Relaxed surfaces of KLi2VSi4O12 (C2)

Miller indices refer to the conventional cell with roughly a = 5.2 Å, b = 9.0 Å, c = 10.0 Å, beta = 100.4°. A slab's termination, or an adsorbate's site, needn't be the most stable one. Unless it was free, the lattice is the bulk crystal's, which may come from another functional.

A (001) slab (4 K, 8 Li, 48 O, 16 Si and 4 V atoms), relaxed in r2SCAN with the first 46 atoms held:
80
Lattice="5.2029 0 0 0.0035 9.0138 0 0 0 35.2837" pbc="T T F"
Li 0.513 0.757 12.711
Li 3.073 2.283 12.711
V 0.671 3.67 12.711
Li 3.116 5.263 12.711
Li 0.474 6.79 12.711
V 3.274 8.177 12.711
O 2.194 0.73 13.768
O 4.809 2.414 13.782
O 1.92 3.789 13.786
O 4.797 5.237 13.768
O 2.209 6.921 13.782
O 4.523 8.296 13.786
Si 2.214 0.81 15.347
Si 4.818 5.317 15.347
Si 4.819 2.353 15.381
Si 2.22 6.86 15.381
O 0.92 1.586 15.989
O 3.517 1.579 15.976
O 0.917 6.086 15.976
O 3.523 6.093 15.989
O 4.809 3.838 16.065
O 2.209 8.345 16.065
K 2.211 3.833 17.642
K 4.815 8.34 17.642
O 3.505 1.581 19.219
O 0.906 6.088 19.219
O 0.91 1.568 19.295
O 4.816 3.829 19.308
O 3.513 6.075 19.295
O 2.217 8.336 19.308
Si 2.228 0.834 19.937
Si 4.796 2.314 19.903
Si 4.832 5.341 19.937
Si 2.197 6.821 19.903
O 2.288 0.892 21.516
O 4.738 2.292 21.502
O 2.104 4.108 21.498
O 4.891 5.399 21.516
O 2.139 6.799 21.502
O 4.707 8.615 21.498
V 4.183 0.742 22.573
Li 1.425 2.335 22.573
Li 3.985 3.861 22.573
V 1.583 5.249 22.573
Li 4.028 6.842 22.573
Li 1.386 8.368 22.573
K 3.9 6.761 8.43
O 3.9 2.251 9.449
O 2.638 4.55 9.441
O 5.192 4.538 9.362
O 1.3 6.758 9.448
O 2.605 8.981 9.362
O 5.172 8.961 9.444
Si 3.873 0.752 10.036
Si 1.294 5.227 10.049
Si 3.93 3.747 10.069
Si 1.311 8.286 10.084
O 3.816 0.712 11.639
O 1.195 2.525 11.648
O 1.234 5.223 11.645
O 3.794 7.042 11.619
O 3.988 3.819 11.651
O 1.373 8.327 11.662
O 0.237 0.865 23.633
O 3.108 2.306 23.634
O 0.513 3.991 23.634
O 0.506 6.817 23.621
O 3.124 8.502 23.65
O 2.823 5.361 23.668
Si 3.125 2.37 25.216
Si 0.526 3.914 25.229
Si 0.527 6.913 25.197
Si 3.132 8.457 25.253
O 1.848 3.199 25.84
O 4.402 3.203 25.832
O 1.848 7.628 25.833
O 4.411 7.626 25.843
O 3.123 0.911 25.931
O 0.522 5.415 25.915
K 3.121 5.413 26.85

A (110) slab (3 K, 6 Li, 36 O, 12 Si and 3 V atoms), relaxed in r2SCAN with the first 29 atoms held:
60
Lattice="5.2029 0 0 -0.9119 9.9874 0 0 0 29.6754" pbc="T T F"
Si 1.303 2.387 12.23
O 1.282 3.959 12.401
O 1.682 8.43 12.379
O 4.289 8.357 12.355
Li -0.399 4.999 12.594
O 2.915 6.063 12.721
O 0.008 1.631 12.895
O 2.605 1.645 12.89
Si 2.973 7.639 12.995
Si 3.907 2.11 13.749
O 3.897 3.679 14.062
Li 2.162 4.758 14.101
O 0.281 5.78 14.514
O 2.993 7.987 14.585
K 0.388 9.631 14.853
O 3.897 1.2 15.107
O 1.008 3.458 15.418
V -0.241 4.538 15.471
O 3.067 5.558 15.786
Si 3.008 7.127 15.979
Si 3.906 1.675 16.68
O 1.689 7.644 16.805
O 4.285 7.717 16.829
O 3.885 3.247 16.851
Li 2.204 4.287 17.044
O 0.315 5.351 17.171
O 0.005 0.933 17.34
O 2.611 0.919 17.345
Si 0.373 6.926 17.445
O 3.769 5.183 8.149
O 2.364 2.847 8.402
Li 2.13 5.962 8.421
O 4.861 2.708 8.698
Si 3.64 3.786 8.875
Si 1.085 3.057 9.364
Li -0.526 6.325 9.538
O 1.039 4.667 9.659
O 0.264 8.369 9.969
O 2.724 6.63 10.194
K 4.027 0.019 10.283
O 3.374 4.111 10.524
O 1.24 2.037 10.631
V 2.139 5.394 11.106
O 0.484 6.264 11.495
Si 0.4 7.907 11.466
Si 1.31 1.232 18.311
O 1.349 2.888 18.57
Li -0.301 3.995 18.565
O 0.365 7.175 19.04
O 3.18 5.141 19.386
O 1.282 0.415 19.638
O 3.533 2.483 19.847
K 2.977 9.612 19.936
V 2.388 3.607 19.954
O 0.641 4.708 20.102
Si 0.539 6.273 20.382
Si 3.112 5.755 20.987
O 1.902 6.829 21.099
O 4.453 6.563 21.341
O 2.752 4.318 21.64

A (021) slab (3 K, 6 Li, 36 O, 12 Si and 3 V atoms), relaxed in r2SCAN with the first 23 atoms held:
60
Lattice="5.2047 0 0 0.7792 10.8423 0 0 0 27.809" pbc="T T F"
Si 0.793 9.383 11.833
O 5.02 5.283 11.878
Li 1.691 6.384 12.054
Si 2.625 3.302 12.377
O 3.906 2.367 12.776
O 1.303 2.453 12.803
O 3.566 7.238 12.771
O 2.673 4.739 13.077
V 4.293 5.836 13.254
O 0.769 9.34 13.472
Si 5.191 2.716 13.74
O 0.709 6.688 13.967
K 2.602 -0.001 14.164
O 5.111 4.161 14.376
Si 0.756 8.158 14.596
O 5.215 1.505 14.846
Li 1.691 5.117 14.829
O 3.475 6.084 15.255
O 2.079 8.392 15.516
O 4.681 8.468 15.563
Si 3.396 7.511 15.931
O 2.418 3.411 15.976
Li 4.293 4.512 16.152
O 2.512 7.303 7.81
Li 4.273 8.314 8.259
O 0.854 9.152 8.645
O 1.245 4.229 8.72
O 3.854 4.32 8.673
Si 5.178 5.161 8.804
O 5.23 6.694 8.884
V 1.759 7.878 9.148
O 2.619 0.496 9.358
K 5.205 1.188 9.415
Si 2.56 4.575 9.678
O 3.278 8.676 9.867
O 2.493 6.043 10.24
Si 3.356 10.234 10.454
O 2.617 3.4 10.756
Li 4.214 7.2 10.874
O 0.871 7.95 11.13
O 4.66 10.223 11.454
O 2.059 10.343 11.471
Si 0.107 1.3 16.454
O 1.443 0.444 16.76
O 4.023 0.463 16.921
O 5.391 2.728 17.217
O 0.976 5.293 17.44
V 1.864 3.606 17.501
O 3.363 7.373 17.543
Si 2.673 0.577 17.876
O 3.401 4.685 18.093
O 2.642 2.184 18.345
Si 3.378 6.215 18.667
Li 4.414 3.157 18.905
K 0.836 9.21 18.913
O 3.407 10.347 18.994
Si 0.811 5.478 19.112
O 0.842 3.957 19.527
O 4.743 6.411 19.51
O 2.069 6.417 19.593

A (310) slab (7 K, 14 Li, 84 O, 28 Si and 7 V atoms), relaxed in r2SCAN with the first 54 atoms held:
140
Lattice="10.029 0 0 0.4731 13.7563 0 0 0 27.1605" pbc="T T F"
O 1.151 3.89 11.449
O 1.314 10.783 11.43
O 3.353 2.329 11.461
O 5.731 8.703 11.515
O 7.769 1.561 11.7
Li 4.541 6.884 11.7
Si 1.746 5.353 11.851
O 5.73 11.41 11.934
K 9.556 8.38 11.983
Si 7.297 11.393 12.143
O 3.31 5.329 12.19
V 4.541 9.61 12.216
O 0.928 1.44 12.282
O 5.3 0.713 12.352
O 7.681 5.98 12.521
O 3.352 8.509 12.537
O 7.932 12.859 12.515
Si 6.864 0.612 12.676
Li 4.541 12.74 12.809
Si 1.786 11.243 12.936
O 0.841 5.88 13.106
O 3.353 11.182 13.137
O 1.151 12.743 13.125
O 5.258 3.8 13.191
Li 4.068 1.982 13.376
O 7.769 10.414 13.377
Si 1.273 0.45 13.528
O 5.257 6.507 13.61
K 9.083 3.477 13.659
Si 6.824 6.491 13.819
O 2.836 0.426 13.866
V 4.068 4.707 13.892
O 5.3 9.567 14.028
O 0.928 10.293 13.958
O 7.208 1.077 14.197
O 2.879 3.606 14.213
O 7.459 7.956 14.191
Si 6.864 9.465 14.352
Li 4.068 7.837 14.485
Si 1.313 6.34 14.612
O 0.368 0.977 14.782
O 2.88 6.28 14.813
O 0.678 7.84 14.801
O 5.258 12.653 14.868
O 7.296 5.512 15.053
Li 4.068 10.835 15.052
Si 1.273 9.304 15.204
O 4.784 1.605 15.286
K 9.083 12.33 15.336
Si 6.351 1.588 15.496
O 2.836 9.28 15.543
O 0.455 5.391 15.634
V 4.068 13.561 15.569
O 4.827 4.664 15.704
O 5.135 5.043 7.538
O 2.547 13.708 7.886
Li 6.346 12.588 8.018
Li 4.246 3.472 8.12
O 1.059 6.581 8.067
O 4.647 11.879 8.31
O 7.919 11.728 8.352
K 9.857 4.422 8.506
O 6.069 7.311 8.471
Si 3.238 12.412 8.724
O 3.895 1.761 8.857
V 4.716 5.806 8.917
Li 4.695 8.732 8.917
O 8.597 9.01 8.884
O 2.044 11.351 8.998
Si 2.507 0.978 9.072
O 8.299 2.106 9.123
O 3.512 7.21 9.079
Si 7.239 8.097 9.194
Si 1.836 7.196 9.251
O 6.407 9.631 9.33
Si 7.862 10.461 9.258
O 3.677 4.624 9.5
K 9.61 13.399 9.598
O 1.373 1.915 9.734
O 1.558 8.792 9.686
O 5.744 0.08 9.838
Li 5.265 11.11 9.988
O 3.43 13.486 10.101
O 7.941 6.945 10.18
Si 2.163 10.192 10.168
O 5.882 2.641 10.384
Si 7.582 2.599 10.401
V 4.857 1.248 10.485
O 3.752 10.134 10.491
O 5.718 5.623 10.603
O 7.953 4.189 10.726
O 1.461 6.408 10.672
O 8.157 10.866 10.841
Si 7.288 5.67 10.978
Li 4.501 4.098 11.221
Si 1.758 2.407 11.279
O 6.987 3.053 15.817
O 7.206 10.044 15.819
Si 6.413 4.552 16.011
Si 0.916 1.56 16.219
Li 3.655 2.88 16.227
O 2.645 12.603 16.206
O 2.491 1.461 16.255
O 0.202 2.983 16.41
O 0.358 9.829 16.423
Li 3.34 5.907 16.62
O 6.857 0.612 16.7
Si 0.565 4.494 17.004
O 4.824 10.375 16.964
Si 6.435 10.488 17.167
O 4.868 13.506 17.195
O 2.203 4.446 17.345
O 0.325 0.56 17.356
O 5.409 7.238 17.354
O 2.607 7.584 17.5
V 3.358 9.011 17.532
O 6.649 4.883 17.602
O 6.941 11.956 17.575
Si 1.73 12.998 17.672
O 0.524 11.917 17.84
Si 6.425 13.511 17.79
Si 0.573 10.288 17.99
O 2.279 10.153 18.144
O 9.659 4.85 18.193
Li 3.967 11.795 18.187
O 4.005 2.594 18.313
O 6.881 9.405 18.315
Si 5.717 5.935 18.382
K 8.251 2.472 18.578
Si 5.831 8.253 18.653
V 3.185 3.934 18.807
O 2.804 13.099 18.809
Li 3.843 0.73 18.981
O 4.386 5.313 18.979
O 4.402 8.859 19.06
O 9.848 9.512 19.074
O 5.864 0.341 19.221
O 6.45 6.959 19.475
K 9.431 7.076 19.47
O 2.318 3.614 20.103

A (131) slab (5 K, 10 Li, 60 O, 20 Si and 5 V atoms), relaxed in r2SCAN with the first 43 atoms held:
100
Lattice="9.0138 0 0 2.9269 10.4688 0 0 0 29.1825" pbc="T T F"
K 6.759 0.436 12.125
Li 3.749 5.69 12.07
Li 6.73 5.676 12.109
O 2.256 2.006 12.681
O 2.92 8.914 12.787
O 7.433 8.9 12.787
Si 0.744 2.604 12.878
Si 3.771 2.56 12.899
O 2.092 6.395 13.284
O 8.283 6.377 13.292
O 9.7 4.111 13.353
O 3.793 4.047 13.49
O 6.484 4.032 13.52
O 5.224 6.301 13.557
Si 8.203 7.871 13.802
Si 11.166 7.904 13.811
O 4.505 1.483 13.886
O 9.024 1.557 13.906
O 9.682 8.545 14.051
V 5.343 4.87 14.373
Li 8.257 4.817 14.521
Li 2.224 4.803 14.56
K 5.18 10.032 14.576
O 6.764 1.134 15.132
O 2.928 8.028 15.237
O 7.428 8.041 15.237
Si 5.252 1.731 15.329
Si 8.279 1.688 15.35
O 3.777 5.504 15.742
O 6.6 5.522 15.735
O 5.194 3.238 15.803
O 8.301 3.174 15.941
O 1.978 3.159 15.971
O 9.732 5.429 16.008
O 9.013 0.61 16.336
Si 3.697 6.998 16.253
Si 6.66 7.031 16.262
O 4.518 0.684 16.356
O 5.176 7.672 16.501
V 9.851 3.997 16.823
Li 3.751 3.944 16.971
Li 6.732 3.93 17.01
K 9.688 9.159 17.027
O 7.323 7.576 8.045
O 5.243 5.727 8.178
O 2.78 4.661 8.537
O 4.922 8.487 8.548
O 4.751 3.034 8.833
O 10.133 6.676 8.83
Si 4.332 4.652 8.899
V 5.971 7.28 8.871
O 9.292 3.961 9.136
Li 2.725 7.899 9.15
Si 10.429 5.196 9.246
K 2.308 0.577 9.25
Li 8.76 7.926 9.304
O 2.835 9.615 10.234
O 6.939 2.902 10.256
Si 5.355 3.124 10.347
O 7.562 9.811 10.309
Si 8.413 3.575 10.459
O 4.83 4.684 10.545
O 6.571 7.369 10.657
O 1.768 5.039 10.896
O 3.7 7.224 10.859
O 8.22 4.973 11.236
O 9.574 7.332 11.33
Si 3.666 8.766 11.296
Si 6.719 8.9 11.274
O 9.108 2.43 11.392
O 4.636 2.296 11.526
O 5.175 9.403 11.604
V 9.705 5.895 12.016
O 2.291 0.252 17.71
O 2.924 7.11 17.714
O 7.395 7.118 17.733
Si 3.738 0.941 17.771
Si 0.639 0.708 17.873
O 3.715 2.534 18.116
O 6.358 2.385 18.201
O 2.022 4.63 18.223
O 8.242 4.582 18.189
O 0.662 2.274 18.321
Si 2.097 6.15 18.724
Si 8.186 6.08 18.719
O 2.867 10.132 18.802
O 9.639 6.777 18.984
O 4.655 0.627 19.125
Li 8.08 2.861 19.136
Li 2.174 2.982 19.226
O 5.132 4.759 19.17
V 5.188 2.415 19.318
K 4.698 8.499 19.424
O 2.924 6.067 20.148
O 7.39 5.984 20.168
Si 6.295 4.831 20.433
Si 3.961 4.854 20.443
O 3.542 3.333 20.567
O 6.626 3.262 20.554
O 5.14 5.351 21.493

A (11-1) slab (6 K, 12 Li, 72 O, 24 Si and 6 V atoms), relaxed in r2SCAN with the first 44 atoms held:
120
Lattice="10.4059 0 0 -3.5116 10.2874 0 0 0 28.5539" pbc="T T F"
K 3.903 1.925 12.133
K 9.106 1.925 12.133
Li -0.396 7.059 12.1
Li 4.807 7.059 12.1
O 1.286 6.038 12.376
O 6.488 6.038 12.376
O 1.305 0.326 12.603
O 6.508 0.326 12.603
Si 1.306 4.547 12.902
Si 6.509 4.547 12.902
O 0.284 8.594 13.494
O 5.487 8.594 13.494
Li 2.165 7.493 13.564
Li 7.368 7.493 13.564
O 0.011 4.153 13.828
O 2.608 4.163 13.818
O 5.214 4.153 13.828
O 7.811 4.163 13.818
O -1.302 6.504 13.995
O 3.901 6.504 13.995
Si 1.32 0.154 14.232
Si 6.523 0.154 14.232
Si -1.292 4.954 14.391
Si 3.911 4.954 14.391
O 2.597 1.054 14.743
O 7.8 1.054 14.743
O -2.132 8.944 14.737
O 3.07 8.944 14.737
O 0.001 0.978 14.753
O 5.204 0.978 14.753
V -0.237 7.888 14.894
V 4.966 7.888 14.894
O 1.012 6.891 15.313
O 6.215 6.891 15.313
Si 3.888 0.607 15.64
Si 9.091 0.607 15.64
O -1.302 4.721 16.009
O 3.901 4.721 16.009
O 0.318 9.356 16.075
O 5.521 9.356 16.075
Li 2.208 8.341 16.421
Li 7.411 8.341 16.421
K 1.303 3.207 16.453
K 6.506 3.207 16.453
K 2.841 9.946 7.708
Li 7.284 6.032 7.922
O -1.444 5.266 8.038
O 4.088 5.299 7.957
Li 4.428 7.093 8.304
O 0.366 8.94 8.292
O 5.276 8.863 8.312
Li -0.311 6.92 8.436
O 2.418 3.418 9.203
Si 3.729 4.441 9.213
O -2.454 7.454 9.188
O 2.703 7.532 9.172
O 7.63 3.269 9.34
Si 8.894 4.37 9.333
O -0.288 3.311 9.624
O 4.883 3.313 9.644
O 0.991 5.521 9.732
O 6.329 5.455 9.676
Si 0.44 9.217 9.83
Si 5.632 9.171 9.811
Si 1.143 3.935 10.031
Si 6.326 3.878 10.067
O 6.957 10.037 10.33
O 1.781 10.084 10.353
V 2.141 6.777 10.482
V 7.377 6.774 10.538
O 4.408 10.029 10.54
O -0.797 10.057 10.53
O 3.416 5.41 10.578
O 0.547 7.8 10.641
O 5.786 7.757 10.636
O -1.759 5.352 10.693
Si -2.175 9.644 11.259
Si 3.035 9.626 11.289
O 1.312 3.515 11.633
O 6.47 3.492 11.667
O -2.202 8.077 11.733
O 2.985 8.065 11.737
O 3.903 7.299 16.727
O -1.341 7.336 16.786
O 3.909 1.507 17
O 9.005 1.481 17.032
Si -1.341 5.815 17.251
Si 3.898 5.797 17.252
Li -0.255 8.722 17.762
Li 4.702 8.703 17.827
O 1.468 7.833 18.004
O 7.774 5.347 18.12
O 2.542 5.411 18.124
O 5.192 5.381 18.137
O -2.298 10.171 18.112
O 2.943 9.928 18.23
O -0.049 5.541 18.271
O 6.543 7.673 18.323
Si 3.876 1.212 18.615
Si 9.063 1.19 18.649
Si 1.319 6.349 18.637
Si 6.474 6.059 18.875
O 2.546 2.045 19.12
O -0.038 2.071 19.111
O 0.24 10 19.137
O 5.727 9.95 19.118
O 5.23 1.876 19.216
V -3.006 8.94 19.233
Si 1.255 1.107 19.324
Si 6.412 0.771 19.406
O 7.726 1.742 19.379
O 3.814 7.817 19.57
V 2.393 8.509 19.588
O -1.787 8.038 19.867
O 1.406 6.964 20.17
O 6.594 6.016 20.419
O 1.124 0.12 20.574
Li -0.722 9.448 20.626
O 2.626 9.999 20.636
K -1.42 5.414 20.825

A (101) slab (5 K, 10 Li, 60 O, 20 Si and 5 V atoms), relaxed in r2SCAN:
100
Lattice="9.0108 0 0 0 12.1097 0 0 0 26.3404" pbc="T T F"
O 8.982 7.698 7.652
O 4.084 10.05 8.137
Li 5.893 11.115 8.429
K 0.034 4.156 8.754
Si 7.831 7.67 8.807
Si 1.138 7.994 8.823
Li 0.167 11.018 8.81
O 7.516 11.909 8.809
O 1.785 12.106 8.823
O 7.078 2.536 8.87
O 6.852 6.4 8.89
O 2.241 6.811 8.855
O 1.566 9.48 9.046
O 2.12 2.687 9.099
O 7.084 9.072 9.099
V 3.281 11.081 9.115
O 4.417 0.134 9.334
Si 7.545 1.211 9.565
K 4.647 2.919 9.654
Si 1.602 1.379 9.758
O 4.495 5.933 9.862
O 8.973 7.606 10.044
Si 2.997 6.399 10.239
O 0.047 1.383 10.252
Si 5.995 6.314 10.299
O 2.257 5.142 10.918
V 7.299 9.404 10.919
O 6.632 1.047 11.013
O 8.669 10.243 10.969
O 3.12 10.582 10.963
O 6.133 7.708 11.105
Li 1.62 9.332 11.111
O 5.967 10.521 11.11
O 2.362 1.03 11.223
O 6.582 5.081 11.157
O 2.976 7.688 11.222
Li 4.416 9.111 11.253
O 8.996 4.488 11.94
Si 6.024 12 11.895
Si 3.048 11.891 11.95
Si 1.506 4.915 12.336
O 4.54 0.162 12.449
Si 7.501 4.803 12.457
O 7.446 9.046 12.864
O 2.149 3.633 13.096
O 4.265 6.279 13.128
O 1.508 8.892 13.099
K 0.105 1.51 13.17
O 6.983 3.44 13.167
O 1.508 6.238 13.241
Li 0.081 7.565 13.17
V 3.228 7.565 13.17
Li 6.061 7.565 13.17
O 4.265 8.851 13.212
O 2.149 11.497 13.244
O 6.983 11.69 13.173
O 7.446 6.084 13.476
O 4.54 2.859 13.891
Si 7.501 10.327 13.884
Si 1.506 10.215 14.004
Si 6.024 3.13 14.445
Si 3.048 3.239 14.39
O 8.996 10.643 14.401
O 2.362 1.991 15.117
Li 4.416 6.02 15.087
O 2.976 7.442 15.118
O 5.967 4.609 15.231
Li 1.62 5.798 15.229
O 6.133 7.422 15.235
O 6.582 10.049 15.183
O 6.632 1.974 15.327
O 3.12 4.548 15.378
O 8.669 4.888 15.372
V 7.299 5.726 15.421
O 2.257 9.989 15.422
Si 5.995 8.816 16.041
O 0.047 1.638 16.089
Si 2.997 8.732 16.102
O 8.973 7.524 16.296
O 4.495 9.197 16.478
Si 1.602 1.641 16.583
K 4.647 0.102 16.687
Si 7.545 1.81 16.775
O 4.417 2.887 17.007
O 2.12 0.333 17.242
V 3.281 4.049 17.226
O 7.084 6.058 17.241
O 1.566 5.65 17.294
O 7.078 0.484 17.471
O 1.785 3.024 17.517
O 7.516 3.221 17.531
Li 0.167 4.112 17.53
Si 1.138 7.136 17.518
Si 7.831 7.461 17.533
O 2.241 8.319 17.486
O 6.852 8.73 17.451
K 0.034 10.974 17.586
Li 5.893 4.015 17.912
O 4.084 5.08 18.203
O 8.982 7.433 18.688

A (111) slab (3 K, 6 Li, 36 O, 12 Si and 3 V atoms), relaxed in r2SCAN with the first 20 atoms held:
60
Lattice="5.2029 0 0 1.6879 11.5884 0 0 0 26.434" pbc="T T F"
O 1.005 6.854 11.615
O 5.48 9.345 11.672
Si 3.902 4.723 12.096
V 4.959 7.831 12.079
O 2.608 3.77 12.419
O 5.205 3.784 12.42
O 2.989 11.355 12.585
O 3.064 8.652 12.762
O 3.882 6.109 12.857
Si 1.304 3.884 13.392
Li 2.201 6.995 13.435
K 3.899 1.183 13.464
Si 3.005 10.026 13.542
O 5.514 7.929 13.961
O 1.294 2.523 14.296
O 1.294 5.213 14.283
O 1.686 10.187 14.503
O 4.281 10.245 14.554
Li 4.761 6.193 14.734
Si 5.572 9.278 14.819
O 2.592 9.589 7.227
O 1.32 0.508 7.879
V 2.306 10.719 8.339
K 1.354 3.043 8.434
O 2.526 6.207 8.629
O 5.142 6.195 8.57
O 3.919 2.409 8.821
Si 1.225 7.088 8.846
O 5.815 11.233 8.919
O 6.381 8.554 9.252
Si 3.853 6.243 9.594
Si 4.042 1.12 9.679
Li 4.932 9.719 9.726
O 3.103 10.411 10.076
O 3.879 4.923 10.483
O 3.864 7.584 10.467
O 0.191 1.141 10.678
O 2.847 0.933 10.836
Li 2.267 8.779 10.924
Si 1.437 0.174 10.999
O 3.567 4.489 15.381
Si 1.48 2.206 15.891
V 2.229 5.192 15.955
O 2.904 1.505 16.08
O 2.88 6.946 16.065
O 0.281 1.284 16.403
O 5.574 8.889 16.385
O 5.605 6.169 16.639
O 1.4 3.672 16.67
Si 4.064 1.375 17.325
Li 4.758 4.366 17.268
Si 5.597 7.609 17.363
Si 2.966 6.97 17.734
K 3.045 10.657 17.804
O 2.869 5.376 17.906
O 3.874 0.034 18.101
O 4.068 2.804 18.05
O 4.267 7.722 18.301
O 1.7 7.784 18.325
Li 2.535 3.637 18.437

A (31-1) slab (7 K, 14 Li, 84 O, 28 Si and 7 V atoms), relaxed in r2SCAN with the first 54 atoms held:
140
Lattice="10.8702 0 0 5.0816 12.488 0 0 0 27.3098" pbc="T T F"
O 2.463 3.834 11.5
O 6.318 0.543 11.616
Si 7.735 1.241 11.556
Si 11.897 3.176 11.568
Li 12.36 8.446 11.561
O 7.69 2.858 11.823
O 4.785 9.096 11.831
O 10.691 4.245 11.872
O 7.723 10.469 11.865
O 5.041 3.323 12.038
Si 6.511 3.952 12.091
V 11.21 10.916 12.085
Si 10.617 5.845 12.176
O 12.054 6.544 12.244
O 10.711 9.426 12.597
O 8.782 0.666 12.685
Li 4.808 1.263 12.687
O 0.859 2.019 12.716
K 7.321 7.568 12.7
O 3.741 6.119 12.891
O 9.598 11.856 13.203
Li 3.544 3.98 13.264
O 13.453 8.565 13.319
Si 4.001 9.263 13.259
Si 8.162 11.198 13.272
O 6.839 4.63 13.534
O 14.826 10.88 13.526
O 9.777 6.002 13.569
O 6.957 12.267 13.575
O 12.176 11.344 13.741
V 13.264 6.449 13.789
Si 13.646 11.973 13.794
Si 1.8 1.379 13.879
O 3.238 2.078 13.947
O 12.765 4.96 14.3
K 9.375 3.101 14.404
O 5.047 8.687 14.389
Li 11.944 9.285 14.391
O 7.995 10.041 14.419
O 5.795 1.652 14.594
O 11.652 7.389 14.907
O 4.637 4.098 15.023
Si 6.055 4.796 14.963
Si 10.216 6.731 14.975
Li 10.679 12.001 14.968
O 8.892 0.163 15.238
O 6.009 6.413 15.23
O 0.961 1.536 15.272
O 9.011 7.8 15.279
O 3.36 6.878 15.445
V 4.448 1.983 15.492
Si 4.83 7.507 15.498
Si 8.936 9.4 15.583
O 10.373 10.099 15.651
K 7.849 5.774 6.545
O 11.842 6.445 6.973
O 13.431 8.674 7.606
O 9.272 12.448 7.842
Li 2.073 4.879 7.914
O 1.588 0.812 8.17
O 6.079 5.56 8.195
V 12.289 7.341 8.246
Li 5.642 1.006 8.34
O 8.946 6.568 8.477
Li 10.367 11.053 8.466
O 11.812 12.049 8.559
Si 14.291 9.398 8.743
O 2.679 3.33 8.793
Si 8.02 12.486 8.756
O 14.154 10.982 8.937
O 5.034 9.17 8.996
Si 1.845 2.034 9.217
O 12.974 6.186 9.22
O 10.99 8.108 9.22
O 7.628 11.04 9.378
O 5.258 2.602 9.454
Si 9.517 7.401 9.635
Si 12.926 11.819 9.613
Si 5.881 5.673 9.713
O 2.991 1.141 10.075
O 4.36 4.988 10.065
O 13.936 8.471 10.126
O 8.567 8.674 10.137
O 8.491 0.726 10.187
O 11.475 2.401 10.173
V 4.09 3.327 10.28
Si 4.705 8.385 10.406
O 5.63 7.115 10.464
Si 8.532 10.232 10.485
O 9.994 10.912 10.567
O 6.789 5.003 10.89
O 12.577 10.792 10.946
O 9.752 6.596 11.046
Li 2.688 5.768 11.07
K 5.236 12.061 11.151
O 7.11 4.208 16.059
O 10.115 5.55 16.064
Li 3.225 4.783 16.187
O 3.729 0.516 16.318
O 2.835 3.005 16.376
K 5.802 11.099 16.372
Si 1.41 2.372 16.63
Li 12.708 7.468 16.604
O 13.188 9.926 16.643
Si 8.103 0.385 16.659
O 11.741 12.2 16.758
O 8.079 1.982 16.91
O 5.403 2.456 16.928
O 5.075 8.168 16.935
O 11.059 3.352 17.002
O 8.135 9.567 16.96
Si 6.894 3.102 17.249
V 11.374 10.052 17.334
Si 10.812 4.95 17.424
O 12.345 5.61 17.447
O 11.153 8.47 17.633
O 1.568 1.243 17.79
O 14.186 12.158 17.759
Si 3.057 0.561 17.946
Si 13.832 10.578 18.032
O 4.005 4.859 18.233
O 10.074 10.802 18.258
Li 5.618 0.19 18.369
O 7.668 11.554 18.402
Si 4.57 8.242 18.513
Si 8.521 10.154 18.472
O 13.865 7.628 18.558
O 4.294 9.889 18.59
O 9.969 5.08 18.719
Li 4.789 3.089 18.796
O 6.878 3.475 18.765
V 2.745 5.788 18.751
O 4.138 1.22 18.874
O 12.502 10.387 18.936
K 7.82 6.578 19.342
Li 12.28 8.519 19.388
K 9.366 2.762 19.494
O 5.483 7.582 19.562
O 8.447 9.133 19.62
O 2.217 5.361 20.193
